Relaxed structures from a DFT study of CH3O adsorbed on Rh(111) precovered with 9.9 CO per nm²

They can include metastable forms and reference structures, such as a clean host or a free molecule. Learned potentials proposed many of the starting structures, and made any amorphous part.

A slab (C11H3O11Rh64), relaxed in rev-vdW-DF2 with the first 32 atoms held:
89
Lattice="10.7803 0 0 -5.3901 9.336 0 0 0 22.5" pbc="T T F"
Rh 0 1.556 6
Rh 2.695 1.556 6
Rh 5.39 1.556 6
Rh 8.085 1.556 6
Rh -1.347 3.89 6
Rh 1.347 3.89 6
Rh 4.043 3.89 6
Rh 6.738 3.89 6
Rh -2.695 6.224 6
Rh 0 6.224 6
Rh 2.695 6.224 6
Rh 5.39 6.224 6
Rh -4.043 8.558 6
Rh -1.348 8.558 6
Rh 1.348 8.558 6
Rh 4.043 8.558 6
Rh 1.347 0.778 8.2
Rh 4.043 0.778 8.2
Rh 6.738 0.778 8.2
Rh 9.433 0.778 8.2
Rh 0 3.112 8.2
Rh 2.695 3.112 8.2
Rh 5.39 3.112 8.2
Rh 8.085 3.112 8.2
Rh -1.347 5.446 8.2
Rh 1.347 5.446 8.2
Rh 4.043 5.446 8.2
Rh 6.738 5.446 8.2
Rh -2.695 7.78 8.2
Rh 0 7.78 8.2
Rh 2.695 7.78 8.2
Rh 5.39 7.78 8.2
Rh -0.002 0.005 10.382
Rh 2.683 0.002 10.354
Rh 5.383 0.006 10.377
Rh 8.08 0.025 10.386
Rh 1.349 2.331 10.372
Rh 4.043 2.329 10.377
Rh 6.725 2.332 10.372
Rh 9.433 2.33 10.36
Rh -0.03 4.661 10.38
Rh 2.69 4.668 10.37
Rh 5.402 4.664 10.388
Rh 8.079 4.676 10.361
Rh -4.044 7.005 10.381
Rh -1.352 7.011 10.373
Rh 1.344 7.003 10.365
Rh 4.03 7 10.378
Rh -1.334 3.903 12.545
Rh 8.089 1.534 12.627
Rh 2.692 1.559 12.635
Rh 1.342 3.888 12.583
Rh 4.024 3.887 12.636
Rh 6.729 3.905 12.619
Rh -0.002 6.228 12.586
Rh 5.383 6.24 12.634
Rh 1.336 8.544 12.635
Rh 4.048 8.546 12.638
Rh -4.049 8.555 12.633
Rh -1.35 8.555 12.634
Rh -0.006 1.586 12.661
Rh 5.397 1.561 12.656
Rh -2.672 6.208 12.659
Rh 2.656 6.207 12.67
C 5.327 4.702 14.032
C 2.694 9.275 14.04
C 2.695 0.01 14.062
C 2.682 3.125 14.055
O 8.142 3.15 14.067
C -0.01 7.776 14.057
C 5.361 7.777 14.092
C 0.021 1.622 14.504
C 5.388 1.565 14.503
C -2.645 6.227 14.503
C 2.577 6.169 14.519
O 2.695 0.007 15.242
O 2.603 3.16 15.232
O 5.386 4.673 15.216
O -0.018 7.699 15.235
O 2.691 9.331 15.223
O 5.374 7.782 15.269
C 8.183 3.178 15.516
O 0.05 1.615 15.653
O 5.383 1.563 15.652
O 2.554 6.158 15.666
O -2.641 6.255 15.652
H -1.688 3.704 15.832
H 8.193 2.146 15.889
H 7.294 3.702 15.885

A slab (C11H3O11Rh64), relaxed in rev-vdW-DF2 with the first 32 atoms held:
89
Lattice="10.7803 0 0 -5.3901 9.336 0 0 0 22.5" pbc="T T F"
Rh 0 1.556 6
Rh 2.695 1.556 6
Rh 5.39 1.556 6
Rh 8.085 1.556 6
Rh -1.347 3.89 6
Rh 1.347 3.89 6
Rh 4.043 3.89 6
Rh 6.738 3.89 6
Rh -2.695 6.224 6
Rh 0 6.224 6
Rh 2.695 6.224 6
Rh 5.39 6.224 6
Rh -4.043 8.558 6
Rh -1.348 8.558 6
Rh 1.348 8.558 6
Rh 4.043 8.558 6
Rh 1.347 0.778 8.2
Rh 4.043 0.778 8.2
Rh 6.738 0.778 8.2
Rh 9.433 0.778 8.2
Rh 0 3.112 8.2
Rh 2.695 3.112 8.2
Rh 5.39 3.112 8.2
Rh 8.085 3.112 8.2
Rh -1.347 5.446 8.2
Rh 1.347 5.446 8.2
Rh 4.043 5.446 8.2
Rh 6.738 5.446 8.2
Rh -2.695 7.78 8.2
Rh 0 7.78 8.2
Rh 2.695 7.78 8.2
Rh 5.39 7.78 8.2
Rh -0.003 0.005 10.378
Rh 2.688 0.005 10.356
Rh 5.387 0.003 10.379
Rh 8.078 0.028 10.39
Rh -1.344 2.329 10.369
Rh 1.341 2.329 10.365
Rh 4.043 2.328 10.365
Rh 6.729 2.33 10.37
Rh -2.7 4.681 10.364
Rh -0.028 4.663 10.389
Rh 2.692 4.679 10.361
Rh 5.403 4.662 10.39
Rh -4.041 7.006 10.371
Rh -1.356 7.008 10.372
Rh 1.352 7.003 10.369
Rh 4.034 7.007 10.374
Rh 8.081 1.536 12.627
Rh 2.691 1.57 12.581
Rh -1.337 3.903 12.62
Rh 1.369 3.886 12.577
Rh 4.016 3.884 12.581
Rh 6.726 3.9 12.615
Rh 0.005 6.249 12.629
Rh 5.387 6.248 12.632
Rh 1.335 8.545 12.639
Rh -4.052 8.553 12.639
Rh -1.347 8.559 12.638
Rh 4.046 8.554 12.641
Rh 0.025 1.573 12.654
Rh 5.36 1.575 12.653
Rh -2.697 6.224 12.651
Rh 2.695 6.195 12.66
C 2.686 0.004 14.028
C 0.054 4.697 13.986
C 5.321 4.698 13.989
C 2.685 9.273 14.041
O 8.081 3.114 14.085
C 0 7.795 14.094
C 5.357 7.797 14.098
C 0.088 1.611 14.5
C 5.286 1.608 14.498
C 2.686 6.134 14.514
C -2.707 6.254 14.499
O 2.688 0.101 15.207
O 0.085 4.628 15.172
O 5.301 4.624 15.174
O 2.684 9.325 15.225
O -0.012 7.791 15.272
O 5.371 7.793 15.276
C 8.081 3.126 15.534
O 0.117 1.619 15.648
O 5.257 1.614 15.647
O -2.711 6.278 15.647
O 2.684 6.114 15.66
H 8.093 2.09 15.893
H 7.175 3.637 15.881
H -1.806 3.659 15.882

A slab (C11H3O11Rh64), relaxed in rev-vdW-DF2 with the first 32 atoms held:
89
Lattice="10.7803 0 0 -5.3901 9.336 0 0 0 22.5" pbc="T T F"
Rh 0 1.556 6
Rh 2.695 1.556 6
Rh 5.39 1.556 6
Rh 8.085 1.556 6
Rh -1.347 3.89 6
Rh 1.347 3.89 6
Rh 4.043 3.89 6
Rh 6.738 3.89 6
Rh -2.695 6.224 6
Rh 0 6.224 6
Rh 2.695 6.224 6
Rh 5.39 6.224 6
Rh -4.043 8.558 6
Rh -1.348 8.558 6
Rh 1.348 8.558 6
Rh 4.043 8.558 6
Rh 1.347 0.778 8.2
Rh 4.043 0.778 8.2
Rh 6.738 0.778 8.2
Rh 9.433 0.778 8.2
Rh 0 3.112 8.2
Rh 2.695 3.112 8.2
Rh 5.39 3.112 8.2
Rh 8.085 3.112 8.2
Rh -1.347 5.446 8.2
Rh 1.347 5.446 8.2
Rh 4.043 5.446 8.2
Rh 6.738 5.446 8.2
Rh -2.695 7.78 8.2
Rh 0 7.78 8.2
Rh 2.695 7.78 8.2
Rh 5.39 7.78 8.2
Rh -0.004 4.68 10.347
Rh -0.01 0.025 10.398
Rh 2.694 0.005 10.376
Rh 5.384 0.007 10.366
Rh 8.08 0 10.376
Rh 1.356 2.332 10.365
Rh 4.041 2.331 10.38
Rh 6.735 2.331 10.375
Rh 9.421 2.333 10.367
Rh -2.689 4.66 10.395
Rh 2.674 4.662 10.393
Rh 5.388 4.676 10.376
Rh -1.345 7.004 10.355
Rh 1.346 7.008 10.359
Rh 4.047 7.002 10.367
Rh 6.73 7.005 10.375
Rh -0.006 6.229 12.485
Rh 0.002 1.547 12.625
Rh 2.696 1.559 12.648
Rh 5.393 1.56 12.633
Rh 8.088 1.551 12.637
Rh -1.352 3.918 12.628
Rh 1.353 3.923 12.621
Rh 4.054 3.888 12.639
Rh 6.726 3.883 12.642
Rh -2.674 6.24 12.645
Rh -4.027 8.55 12.647
Rh -1.341 8.539 12.65
Rh 4.047 8.552 12.606
Rh 2.683 6.247 12.673
Rh 5.385 6.233 12.654
Rh 1.344 8.544 12.69
C -2.723 4.715 14.046
C 2.715 4.687 14.049
C 5.376 9.308 14.026
C 5.385 3.145 14.098
O -0.008 3.184 14.079
C -2.661 7.735 14.11
C -0.029 9.255 14.092
C 2.416 7.613 14.165
C 2.714 1.522 14.494
C 8.029 1.49 14.483
C 5.353 6.258 14.51
O 10.735 0.035 15.209
O 2.669 4.633 15.23
O -2.683 4.674 15.228
O 5.382 3.118 15.275
O -2.674 7.748 15.286
O 2.51 7.67 15.333
O -0.047 9.307 15.269
C -0.02 3.359 15.511
O 7.987 1.449 15.63
O 2.739 1.489 15.642
H -0.006 4.436 15.731
O 5.337 6.266 15.656
H -0.929 2.906 15.919
H 0.867 2.879 15.937

A slab (C11H3O11Rh64), relaxed in rev-vdW-DF2 with the first 32 atoms held:
89
Lattice="10.7803 0 0 -5.3901 9.336 0 0 0 22.5" pbc="T T F"
Rh 0 1.556 6
Rh 2.695 1.556 6
Rh 5.39 1.556 6
Rh 8.085 1.556 6
Rh -1.347 3.89 6
Rh 1.347 3.89 6
Rh 4.043 3.89 6
Rh 6.738 3.89 6
Rh -2.695 6.224 6
Rh 0 6.224 6
Rh 2.695 6.224 6
Rh 5.39 6.224 6
Rh -4.043 8.558 6
Rh -1.348 8.558 6
Rh 1.348 8.558 6
Rh 4.043 8.558 6
Rh 1.347 0.778 8.2
Rh 4.043 0.778 8.2
Rh 6.738 0.778 8.2
Rh 9.433 0.778 8.2
Rh 0 3.112 8.2
Rh 2.695 3.112 8.2
Rh 5.39 3.112 8.2
Rh 8.085 3.112 8.2
Rh -1.347 5.446 8.2
Rh 1.347 5.446 8.2
Rh 4.043 5.446 8.2
Rh 6.738 5.446 8.2
Rh -2.695 7.78 8.2
Rh 0 7.78 8.2
Rh 2.695 7.78 8.2
Rh 5.39 7.78 8.2
Rh 6.729 2.333 10.341
Rh 0.002 0.006 10.381
Rh 2.684 0.001 10.366
Rh 5.381 0.002 10.361
Rh 8.081 0.016 10.388
Rh 1.34 2.329 10.377
Rh 4.044 2.328 10.358
Rh 9.43 2.323 10.385
Rh -0.011 4.674 10.351
Rh 2.692 4.677 10.368
Rh 5.393 4.67 10.39
Rh 8.07 4.672 10.387
Rh -4.036 7.003 10.376
Rh -1.356 7.006 10.374
Rh 1.353 7 10.365
Rh 4.035 7.002 10.379
Rh 5.39 1.562 12.485
Rh 2.709 1.561 12.649
Rh -1.329 3.897 12.555
Rh 1.36 3.882 12.629
Rh 4.036 3.871 12.646
Rh 0.004 6.225 12.601
Rh 5.395 6.234 12.635
Rh -4.046 8.555 12.635
Rh 4.049 8.555 12.628
Rh -0.021 1.567 12.669
Rh 8.047 1.576 12.666
Rh 6.74 3.854 12.666
Rh -2.685 6.203 12.653
Rh 2.681 6.222 12.661
Rh -1.341 8.567 12.686
Rh 1.326 8.556 12.668
C -0.014 4.672 13.994
C 2.718 0.046 14.089
C 2.753 3.067 14.103
C 5.237 4.754 14.057
C 5.39 7.783 14.094
C 2.718 9.192 14.059
C -0.015 8.118 14.161
O 7.125 2.567 14.254
C -0.05 1.587 14.518
C -2.69 6.208 14.503
C 2.604 6.211 14.516
O -0.075 4.67 15.179
O 5.28 4.741 15.238
O 2.737 9.24 15.239
O 2.671 0.038 15.267
O 2.714 3.091 15.278
O 5.392 7.791 15.27
O -0.012 8.009 15.329
C 7.66 2.885 15.548
H 8.61 3.432 15.468
O -0.059 1.592 15.666
O -2.696 6.216 15.651
O 2.564 6.204 15.661
H 7.81 1.942 16.09
H 6.916 3.497 16.075
